Relaxed structures: InAsO4

In InAsO4, one In atom in 8 was replaced by Sn or Pb. All runs used one cell of 48 atoms, in which the atoms and the lattice relaxed.

InAsO4 (Cmcm), relaxed in r2SCAN:
{"group": "Cmcm", "cell": {"a": 5.586, "b": 8.201, "c": 6.863}, "sites": [["As", "4c", 0, 0.3547, 0.25], ["In", "4a", 0, 0, 0], ["O", "8f", 0, 0.2525, 0.0405], ["O", "8g", 0.2495, 0.0237, 0.75]]}

InAsO4 (Cmcm), relaxed in PBEsol:
{"group": "Cmcm", "cell": {"a": 5.587, "b": 8.212, "c": 6.876}, "sites": [["As", "4c", 0, 0.3537, 0.25], ["In", "4a", 0, 0, 0], ["O", "8f", 0, 0.2527, 0.0384], ["O", "8g", 0.2488, 0.0227, 0.75]]}

InAsO4 (Cmcm), relaxed in HSE12s:
{"group": "Cmcm", "cell": {"a": 5.544, "b": 8.261, "c": 6.839}, "sites": [["As", "4c", 0, 0.3515, 0.25], ["In", "4a", 0, 0, 0], ["O", "8f", 0, 0.247, 0.0448], ["O", "8g", 0.2496, 0.4707, 0.25]]}

Sn substituting for In in InAsO4 (Cmcm), 1 in 8, relaxed in r2SCAN:
{"group": "C2/m", "cell": {"a": 13.725, "b": 11.225, "c": 10.7, "beta": 129.77}, "sites": [["As", "4i", 0.1964, 0, 0.646], ["As", "4i", 0.1979, 0.5, 0.6439], ["As", "8j", 0.0507, 0.2495, 0.855], ["In", "2a", 0, 0, 0], ["In", "4f", 0.25, 0.25, 0.5], ["In", "4h", 0, 0.2521, 0.5], ["In", "4i", 0.25, 0.5, 0.9975], ["O", "4i", 0.1438, 0.5, 0.7461], ["O", "4i", 0.1448, 0, 0.7507], ["O", "4i", 0.145, 0.5, 0.2457], ["O", "4i", 0.1463, 0, 0.253], ["O", "8j", 0.1049, 0.2496, 0.2472], ["O", "8j", 0.1053, 0.2518, 0.754], ["O", "8j", 0.1073, 0.3786, 0.9742], ["O", "8j", 0.1135, 0.1257, 0.9781], ["O", "8j", 0.1369, 0.3748, 0.5226], ["O", "8j", 0.1382, 0.1257, 0.5269], ["Sn", "2b", 0, 0.5, 0]]}

Sn substituting for In in InAsO4 (Cmcm), 1 in 8, relaxed in PBEsol:
{"group": "C2/m", "cell": {"a": 13.751, "b": 11.228, "c": 10.716, "beta": 129.78}, "sites": [["As", "4i", 0.1967, 0, 0.6468], ["As", "4i", 0.1984, 0.5, 0.6449], ["As", "8j", 0.0501, 0.2493, 0.854], ["In", "2a", 0, 0, 0], ["In", "4f", 0.25, 0.25, 0.5], ["In", "4h", 0, 0.2521, 0.5], ["In", "4i", 0.25, 0.5, 0.9976], ["O", "4i", 0.1428, 0.5, 0.746], ["O", "4i", 0.1436, 0, 0.7504], ["O", "4i", 0.1442, 0.5, 0.2465], ["O", "4i", 0.1453, 0, 0.2533], ["O", "8j", 0.1058, 0.2497, 0.2469], ["O", "8j", 0.1064, 0.2517, 0.7541], ["O", "8j", 0.108, 0.3788, 0.9751], ["O", "8j", 0.1139, 0.1252, 0.979], ["O", "8j", 0.1365, 0.3744, 0.5218], ["O", "8j", 0.1377, 0.1261, 0.5259], ["Sn", "2b", 0, 0.5, 0]]}

Sn substituting for In in InAsO4 (Cmcm), 1 in 8, relaxed in r2SCAN+rVV10:
{"group": "C2/m", "cell": {"a": 13.665, "b": 11.224, "c": 10.593, "beta": 130.09}, "sites": [["As", "4i", 0.1945, 0, 0.6425], ["As", "4i", 0.196, 0.5, 0.6399], ["As", "8j", 0.0526, 0.2493, 0.8587], ["In", "2a", 0, 0, 0], ["In", "4f", 0.25, 0.25, 0.5], ["In", "4h", 0, 0.2521, 0.5], ["In", "4i", 0.2497, 0.5, 0.997], ["O", "4i", 0.1405, 0.5, 0.7416], ["O", "4i", 0.1418, 0, 0.747], ["O", "4i", 0.1457, 0.5, 0.2495], ["O", "4i", 0.1471, 0, 0.2572], ["O", "8j", 0.104, 0.2495, 0.2432], ["O", "8j", 0.1086, 0.2516, 0.7581], ["O", "8j", 0.1093, 0.379, 0.978], ["O", "8j", 0.1158, 0.1252, 0.9826], ["O", "8j", 0.1347, 0.3745, 0.5179], ["O", "8j", 0.1361, 0.126, 0.5227], ["Sn", "2b", 0, 0.5, 0]]}

Sn substituting for In in InAsO4 (Cmcm), 1 in 8, relaxed in HSE06:
{"group": "C2/m", "cell": {"a": 13.769, "b": 11.192, "c": 10.784, "beta": 129.52}, "sites": [["As", "4i", 0.198, 0, 0.6488], ["As", "4i", 0.1996, 0.5, 0.6479], ["As", "8j", 0.049, 0.2497, 0.8514], ["In", "2a", 0, 0, 0], ["In", "4f", 0.25, 0.25, 0.5], ["In", "4h", 0, 0.2519, 0.5], ["In", "4i", 0.2494, 0, 0.0014], ["O", "4i", 0.1448, 0.5, 0.2425], ["O", "4i", 0.1457, 0, 0.2483], ["O", "4i", 0.1481, 0.5, 0.7516], ["O", "4i", 0.1484, 0, 0.7542], ["O", "8j", 0.1013, 0.2517, 0.7489], ["O", "8j", 0.1054, 0.2499, 0.2521], ["O", "8j", 0.1055, 0.3777, 0.9699], ["O", "8j", 0.1107, 0.126, 0.9726], ["O", "8j", 0.1394, 0.3752, 0.5281], ["O", "8j", 0.1403, 0.1253, 0.5309], ["Sn", "2b", 0, 0.5, 0]]}

Pb substituting for In in InAsO4 (Cmcm), 1 in 8, spin-polarized, relaxed in r2SCAN:
{"group": "C2/m", "cell": {"a": 13.87, "b": 11.223, "c": 10.758, "beta": 130.04}, "sites": [["As", "4i", 0.0517, 0, 0.3534], ["As", "4i", 0.0574, 0.5, 0.3636], ["As", "8j", 0.2022, 0.248, 0.1477], ["In", "2a", 0, 0, 0], ["In", "4f", 0.25, 0.25, 0.5], ["In", "4h", 0, 0.2486, 0.5], ["In", "4i", 0.2493, 0, 0.0024], ["O", "4i", 0.0979, 0.5, 0.7464], ["O", "4i", 0.103, 0, 0.7493], ["O", "4i", 0.104, 0, 0.2507], ["O", "4i", 0.1196, 0.5, 0.2723], ["O", "8j", 0.1118, 0.1256, 0.4731], ["O", "8j", 0.1153, 0.3737, 0.4819], ["O", "8j", 0.1393, 0.1225, 0.0285], ["O", "8j", 0.1433, 0.253, 0.7497], ["O", "8j", 0.1448, 0.3696, 0.0218], ["O", "8j", 0.1478, 0.2534, 0.2479], ["Pb", "2b", 0, 0.5, 0]]}

Pb substituting for In in InAsO4 (Cmcm), 1 in 8, spin-polarized, relaxed in PBEsol:
{"group": "C2/m", "cell": {"a": 13.89, "b": 11.226, "c": 10.775, "beta": 130.07}, "sites": [["As", "4i", 0.0513, 0, 0.3525], ["As", "4i", 0.057, 0.5, 0.3629], ["As", "8j", 0.2025, 0.2481, 0.1486], ["In", "2a", 0, 0, 0], ["In", "4f", 0.25, 0.25, 0.5], ["In", "4h", 0, 0.2485, 0.5], ["In", "4i", 0.2494, 0, 0.0024], ["O", "4i", 0.099, 0.5, 0.7459], ["O", "4i", 0.1039, 0, 0.7491], ["O", "4i", 0.1054, 0, 0.2511], ["O", "4i", 0.12, 0.5, 0.2719], ["O", "8j", 0.1124, 0.126, 0.4741], ["O", "8j", 0.1158, 0.3732, 0.483], ["O", "8j", 0.1387, 0.1222, 0.0274], ["O", "8j", 0.1425, 0.2526, 0.7503], ["O", "8j", 0.1436, 0.3703, 0.0208], ["O", "8j", 0.1465, 0.2534, 0.2476], ["Pb", "2b", 0, 0.5, 0]]}

Pb substituting for In in InAsO4 (Cmcm), 1 in 8, spin-polarized, relaxed in r2SCAN+rVV10:
{"group": "C2/m", "cell": {"a": 13.816, "b": 11.22, "c": 10.648, "beta": 130.43}, "sites": [["As", "4i", 0.0535, 0, 0.3571], ["As", "4i", 0.0595, 0.5, 0.3681], ["As", "8j", 0.1998, 0.2483, 0.1435], ["In", "2a", 0, 0, 0], ["In", "4f", 0.25, 0.25, 0.5], ["In", "4h", 0, 0.2485, 0.5], ["In", "4i", 0.2497, 0, 0.0032], ["O", "4i", 0.097, 0.5, 0.7408], ["O", "4i", 0.1023, 0, 0.7456], ["O", "4i", 0.1075, 0, 0.2552], ["O", "4i", 0.1222, 0.5, 0.2765], ["O", "8j", 0.114, 0.1261, 0.4775], ["O", "8j", 0.1178, 0.3731, 0.4869], ["O", "8j", 0.1368, 0.1222, 0.0239], ["O", "8j", 0.1417, 0.3701, 0.016], ["O", "8j", 0.1441, 0.254, 0.2432], ["O", "8j", 0.1446, 0.2525, 0.7542], ["Pb", "2b", 0, 0.5, 0]]}

Pb substituting for In in InAsO4 (Cmcm), 1 in 8, spin-polarized, relaxed in HSE12s:
{"group": "C2/m", "cell": {"a": 13.819, "b": 11.134, "c": 10.782, "beta": 129.62}, "sites": [["As", "4i", 0.05, 0, 0.3502], ["As", "4i", 0.0551, 0.5, 0.3588], ["As", "8j", 0.2042, 0.2478, 0.1513], ["In", "2a", 0, 0, 0], ["In", "4f", 0.25, 0.25, 0.5], ["In", "4h", 0, 0.2487, 0.5], ["In", "4i", 0.2489, 0, 0.0015], ["O", "4i", 0.0987, 0.5, 0.7532], ["O", "4i", 0.099, 0, 0.245], ["O", "4i", 0.1033, 0, 0.7539], ["O", "4i", 0.1146, 0.5, 0.2653], ["O", "8j", 0.1092, 0.125, 0.4678], ["O", "8j", 0.1121, 0.3745, 0.4752], ["O", "8j", 0.1423, 0.1229, 0.0341], ["O", "8j", 0.1425, 0.2536, 0.744], ["O", "8j", 0.1484, 0.3693, 0.0288], ["O", "8j", 0.153, 0.2526, 0.254], ["Pb", "2b", 0, 0.5, 0]]}

Pb substituting for In in InAsO4 (Cmcm), 1 in 8, spin-polarized, relaxed in HSE06:
{"group": "C2/m", "cell": {"a": 13.902, "b": 11.196, "c": 10.833, "beta": 129.71}, "sites": [["As", "4i", 0.05, 0, 0.3501], ["As", "4i", 0.0552, 0.5, 0.359], ["As", "8j", 0.2042, 0.2479, 0.1514], ["In", "2a", 0, 0, 0], ["In", "4f", 0.25, 0.25, 0.5], ["In", "4h", 0, 0.2487, 0.5], ["In", "4i", 0.249, 0, 0.0015], ["O", "4i", 0.0988, 0.5, 0.7523], ["O", "4i", 0.0999, 0, 0.2458], ["O", "4i", 0.1035, 0, 0.7532], ["O", "4i", 0.1156, 0.5, 0.2664], ["O", "8j", 0.1096, 0.1251, 0.4686], ["O", "8j", 0.1125, 0.3743, 0.4762], ["O", "8j", 0.1419, 0.1228, 0.0333], ["O", "8j", 0.1424, 0.2534, 0.7449], ["O", "8j", 0.1478, 0.3694, 0.0278], ["O", "8j", 0.1521, 0.2527, 0.2531], ["Pb", "2b", 0, 0.5, 0]]}
